Relaxed crystal structures

CaCO3 (Cc), relaxed in r2SCAN:
{"group": "Cc", "cell": {"a": 12.322, "b": 7.17, "c": 9.385, "beta": 115.39}, "sites": [["Ca", "4a", 0.25, 0.2547, 0], ["Ca", "4a", 0.9153, 0.2423, 0.0043], ["Ca", "4a", 0.5643, 0.2876, 0.0008], ["C", "4a", -0.0057, 0.55, 0.2534], ["C", "4a", 0.301, 0.6044, 0.2379], ["C", "4a", 0.6832, 0.6028, 0.2688], ["O", "4a", -0.0093, 0.3712, 0.2611], ["O", "4a", 0.9507, 0.626, 0.1149], ["O", "4a", 0.0403, 0.6468, 0.3808], ["O", "4a", 0.2163, 0.7077, 0.2388], ["O", "4a", 0.3008, 0.5566, 0.1062], ["O", "4a", 0.384, 0.5528, 0.3716], ["O", "4a", 0.769, 0.6854, 0.2514], ["O", "4a", 0.6977, 0.5645, 0.4107], ["O", "4a", 0.5867, 0.5611, 0.1479]]}

CaCO3 (C2), relaxed in r2SCAN:
{"group": "C2", "cell": {"a": 12.286, "b": 7.205, "c": 9.331, "beta": 115.18}, "sites": [["Ca", "4c", 0.065, 0, 0.2449], ["Ca", "4c", 0.0831, 0.4543, 0.7551], ["Ca", "4c", 0.239, 0.4553, 0.259], ["C", "2a", 0, 0.6766, 0], ["C", "2b", 0, 0.77, 0.5], ["C", "4c", 0.1874, 0.3182, 0.5149], ["C", "4c", 0.1919, 0.1173, 0.0179], ["O", "2a", 0, 0.855, 0], ["O", "2b", 0, 0.5916, 0.5], ["O", "4c", 0.0418, 0.5905, 0.1336], ["O", "4c", 0.049, 0.8568, 0.6335], ["O", "4c", 0.0977, 0.1834, 0.9062], ["O", "4c", 0.1033, 0.2905, 0.3746], ["O", "4c", 0.1808, 0.2574, 0.6396], ["O", "4c", 0.2127, 0.1397, 0.1653], ["O", "4c", 0.22, 0.9098, 0.4752], ["O", "4c", 0.2309, 0.5257, 0.0122]]}

Ca2Mg(CO3)3 (C2), relaxed in r2SCAN:
{"group": "C2", "cell": {"a": 12.048, "b": 7.106, "c": 9.048, "beta": 116.42}, "sites": [["Mg", "4c", 0.0665, 0, 0.2442], ["Ca", "4c", 0.0786, 0.4362, 0.7544], ["Ca", "4c", 0.2411, 0.4332, 0.2627], ["C", "2a", 0, 0.671, 0], ["C", "2b", 0, 0.7725, 0.5], ["C", "4c", 0.1951, 0.2991, 0.5268], ["C", "4c", 0.1809, 0.0884, 0.016], ["O", "2a", 0, 0.8519, 0], ["O", "2b", 0, 0.591, 0.5], ["O", "4c", 0.0446, 0.5822, 0.1382], ["O", "4c", 0.0421, 0.86, 0.6395], ["O", "4c", 0.0835, 0.1567, 0.8984], ["O", "4c", 0.1138, 0.2686, 0.3757], ["O", "4c", 0.1801, 0.2369, 0.648], ["O", "4c", 0.2025, 0.1114, 0.1684], ["O", "4c", 0.2086, 0.8953, 0.4519], ["O", "4c", 0.2395, 0.4981, 0.0135]]}

Ca2Mg(CO3)3 (Cc), relaxed in r2SCAN:
{"group": "Cc", "cell": {"a": 12.127, "b": 7.003, "c": 9.07, "beta": 116.39}, "sites": [["Ca", "4a", 0.25, 0.2467, 0], ["Ca", "4a", 0.9131, 0.2459, 0.0147], ["Mg", "4a", 0.5527, 0.2977, 0.0085], ["C", "4a", -0.0031, 0.5459, 0.2653], ["C", "4a", 0.2947, 0.6095, 0.2363], ["C", "4a", 0.6705, 0.599, 0.2764], ["O", "4a", -0.002, 0.3661, 0.2956], ["O", "4a", 0.952, 0.5972, 0.1113], ["O", "4a", 0.0374, 0.6679, 0.3816], ["O", "4a", 0.1993, 0.7048, 0.2181], ["O", "4a", 0.3056, 0.5457, 0.1126], ["O", "4a", 0.3787, 0.5805, 0.3849], ["O", "4a", 0.7576, 0.6794, 0.2558], ["O", "4a", 0.6827, 0.5786, 0.4247], ["O", "4a", 0.5746, 0.5391, 0.1521]]}

Ca6Mg(CO3)7 (R-3), relaxed in r2SCAN:
{"group": "R-3", "cell": {"a": 13.056, "c": 16.687}, "sites": [["Mg", "3a", 0, 0, 0], ["Mg", "3b", 0, 0, 0.5], ["Ca", "18f", 0.2855, 0.8536, 0.0044], ["Ca", "18f", 0.2962, 0.864, 0.5042], ["C", "6c", 0, 0, 0.2485], ["C", "18f", 0.283, 0.8504, 0.2486], ["C", "18f", 0.7128, 0.149, 0.2519], ["O", "18f", 0.073, 0.961, 0.2486], ["O", "18f", 0.3506, 0.8049, 0.2427], ["O", "18f", 0.329, 0.9625, 0.259], ["O", "18f", 0.1702, 0.7838, 0.246], ["O", "18f", 0.7952, 0.1224, 0.2471], ["O", "18f", 0.7412, 0.2582, 0.2595], ["O", "18f", 0.6041, 0.0676, 0.2467]]}

Ca3Mg(CO3)4 (P21), relaxed in r2SCAN:
{"group": "P2_1", "cell": {"a": 9.71, "b": 8.405, "c": 5.702, "beta": 90.32}, "sites": [["Mg", "2a", 0.1237, 0.4088, 0.4994], ["Ca", "2a", 0.6233, 0.4191, 0.5], ["Ca", "2a", 0.1163, 0.071, 0.0007], ["Ca", "2a", 0.63, 0.09, -0.0002], ["C", "2a", 0.1184, 0.7392, 0.7248], ["C", "2a", 0.6332, 0.7531, 0.7473], ["C", "2a", 0.1191, 0.7377, 0.2485], ["C", "2a", 0.6359, 0.754, 0.2551], ["O", "2a", 0.0461, 0.8675, 0.7238], ["O", "2a", 0.5658, 0.8846, 0.7527], ["O", "2a", 0.1694, 0.5957, 0.2513], ["O", "2a", 0.6985, 0.6199, 0.2461], ["O", "2a", 0.2502, 0.7491, 0.7367], ["O", "2a", 0.0597, 0.602, 0.7177], ["O", "2a", 0.7653, 0.7525, 0.7309], ["O", "2a", 0.5669, 0.621, 0.7585], ["O", "2a", 0.2012, 0.857, 0.229], ["O", "2a", -0.0118, 0.7598, 0.2567], ["O", "2a", 0.7041, 0.8851, 0.2712], ["O", "2a", 0.5034, 0.7572, 0.2482]]}

Ca2Mg(CO3)3 (C2221), relaxed in r2SCAN:
{"group": "C222_1", "cell": {"a": 12.037, "b": 6.968, "c": 8.311}, "sites": [["Ca", "4a", -0.0066, 0, 0], ["Mg", "4a", 0.3597, 0, 0], ["Ca", "4a", 0.6639, 0, 0], ["C", "4b", 0, 0.2986, 0.25], ["C", "8c", 0.3107, 0.345, 0.253], ["O", "4b", 0, 0.115, 0.25], ["O", "8c", 0.9952, 0.386, 0.1155], ["O", "8c", 0.2195, 0.4354, 0.2821], ["O", "8c", 0.3351, 0.3105, 0.1028], ["O", "8c", 0.374, 0.294, 0.3681]]}

Ca2Mg(CO3)3 (P212121), relaxed in r2SCAN:
{"group": "P2_12_12_1", "cell": {"a": 7.289, "b": 8.224, "c": 12.077}, "sites": [["Ca", "4a", 0.0129, -0.0095, 0.0844], ["Ca", "4a", 0.0208, 0.9773, 0.7521], ["Mg", "4a", 0.0483, -0.0262, 0.3838], ["C", "4a", 0.1107, 0.2259, 0.5526], ["C", "4a", 0.154, 0.2628, 0.9393], ["C", "4a", 0.2002, 0.2575, 0.2403], ["O", "4a", 0.0398, 0.1936, 0.457], ["O", "4a", 0.0548, 0.2805, 0.0265], ["O", "4a", 0.0836, 0.3728, 0.2447], ["O", "4a", 0.1295, 0.7137, 0.7259], ["O", "4a", 0.1513, 0.1076, 0.25], ["O", "4a", 0.1065, 0.3743, 0.5853], ["O", "4a", 0.1944, 0.1139, 0.9107], ["O", "4a", 0.1819, 0.1124, 0.6109], ["O", "4a", 0.2085, 0.3841, 0.8826]]}

Ca2Mg(CO3)3 (Pnma), relaxed in r2SCAN:
{"group": "Pnma", "cell": {"a": 8.26, "b": 13.046, "c": 6.604}, "sites": [["Mg", "4c", 0.096, 0.25, 0.2885], ["Ca", "8d", 0.0299, 0.1017, 0.7816], ["C", "4c", 0.2956, 0.25, 0.9868], ["C", "8d", 0.2461, 0.5564, 0.8995], ["O", "4c", 0.1369, 0.25, 0.9736], ["O", "4c", 0.3521, 0.25, 0.1663], ["O", "4c", 0.384, 0.25, 0.8298], ["O", "8d", 0.0948, 0.575, 0.9042], ["O", "8d", 0.1474, 0.1248, 0.4505], ["O", "8d", 0.2068, 0.5337, 0.346]]}

CaMg2(CO3)3 (Cc), relaxed in r2SCAN:
{"group": "Cc", "cell": {"a": 11.819, "b": 6.832, "c": 8.664, "beta": 115.65}, "sites": [["Mg", "4a", 0.25, 0.2403, 0], ["Ca", "4a", 0.9197, 0.2458, 0.0135], ["Mg", "4a", 0.5662, 0.292, 0.0154], ["C", "4a", 0.0104, 0.5613, 0.2674], ["C", "4a", 0.3071, 0.5922, 0.2318], ["C", "4a", 0.6848, 0.5918, 0.2777], ["O", "4a", 0.0118, 0.3768, 0.2961], ["O", "4a", 0.9571, 0.6193, 0.1081], ["O", "4a", 0.0583, 0.6823, 0.3909], ["O", "4a", 0.2233, 0.7032, 0.245], ["O", "4a", 0.2892, 0.5279, 0.0838], ["O", "4a", 0.4065, 0.5523, 0.3653], ["O", "4a", 0.7663, 0.6775, 0.2404], ["O", "4a", 0.7104, 0.5669, 0.4383], ["O", "4a", 0.5819, 0.5322, 0.1613]]}

Ca2Mg(CO3)3 (P-3c1), relaxed in r2SCAN:
{"group": "P-3c1", "cell": {"a": 4.868, "c": 16.298}, "sites": [["Mg", "2b", 0, 0, 0], ["Ca", "4d", "1/3", "2/3", 0.1592], ["C", "2a", 0, 0, 0.25], ["C", "4d", "2/3", "1/3", 0.0738], ["O", "6f", 0.2639, 0, 0.25], ["O", "12g", 0.3845, 0.2926, 0.0748]]}
